Relaxed structures: P-43m Cu3TaTe4(110) on Fd-3m C(110)

1 cell of Cu3TaTe4(110) on 6 of C(110), with [001] along [1-1-1]; the film is strained by +4.3% and +4.3% in the plane and −2.8% along its normal. The learned potential PET-MAD placed the film on the substrate, for up to three pairs of terminations. DFT then relaxed up to 6 Å on each side of the interface, with the rest of the substrate held and the rest of the film rigid, and the same atoms of each slab alone.

The strained slab of P-43m Cu3TaTe4(110) alone (18 Cu, 6 Ta and 24 Te atoms), relaxed in r2SCAN+rVV10:
48
Lattice="5.0329 3.5588 0 -5.0329 7.1176 0 0 0 38.4" pbc="T T F"
Te 1.09 3.125 6.927
Cu -4.021 7.811 7.354
Te 2.303 6.605 8.976
Ta -0.254 2.217 9.055
Cu 2.289 3.991 9.087
Te -0.285 10.169 9.094
Te -1.5 6.658 10.973
Cu -1.494 4.003 11.055
Cu -3.967 7.6 11.085
Te 1.007 3.121 11.202
Ta -2.786 5.763 13.11
Te 2.232 6.664 13.109
Cu -0.245 7.564 13.111
Te -0.261 10.199 13.109
Te 1.019 3.116 15.044
Cu -1.455 4.033 15.139
Cu -3.969 7.589 15.141
Te -1.498 6.676 15.237
Ta -0.27 2.204 17.171
Cu 2.271 4.006 17.172
Te 2.256 6.64 17.17
Te -0.284 10.223 17.17
Te -1.498 6.675 19.105
Cu -1.453 4.031 19.202
Cu -3.971 7.592 19.2
Te 1.019 3.117 19.298
Ta -2.786 5.763 21.232
Te 2.232 6.664 21.231
Cu -0.245 7.564 21.232
Te -0.261 10.199 21.23
Te 1.019 3.116 23.166
Cu -1.455 4.033 23.26
Cu -3.969 7.589 23.262
Te -1.498 6.676 23.359
Ta -0.27 2.204 25.292
Cu 2.271 4.006 25.293
Te 2.256 6.64 25.291
Te -0.284 10.223 25.292
Te -1.506 6.682 27.192
Cu -1.428 4.045 27.3
Cu -3.996 7.582 27.33
Te 1.021 3.105 27.427
Ta -2.773 5.777 29.339
Te 2.235 6.607 29.289
Cu -0.22 7.556 29.309
Te -0.216 10.171 29.399
Cu -1.493 4.228 31.034
Te -1.405 6.657 31.475
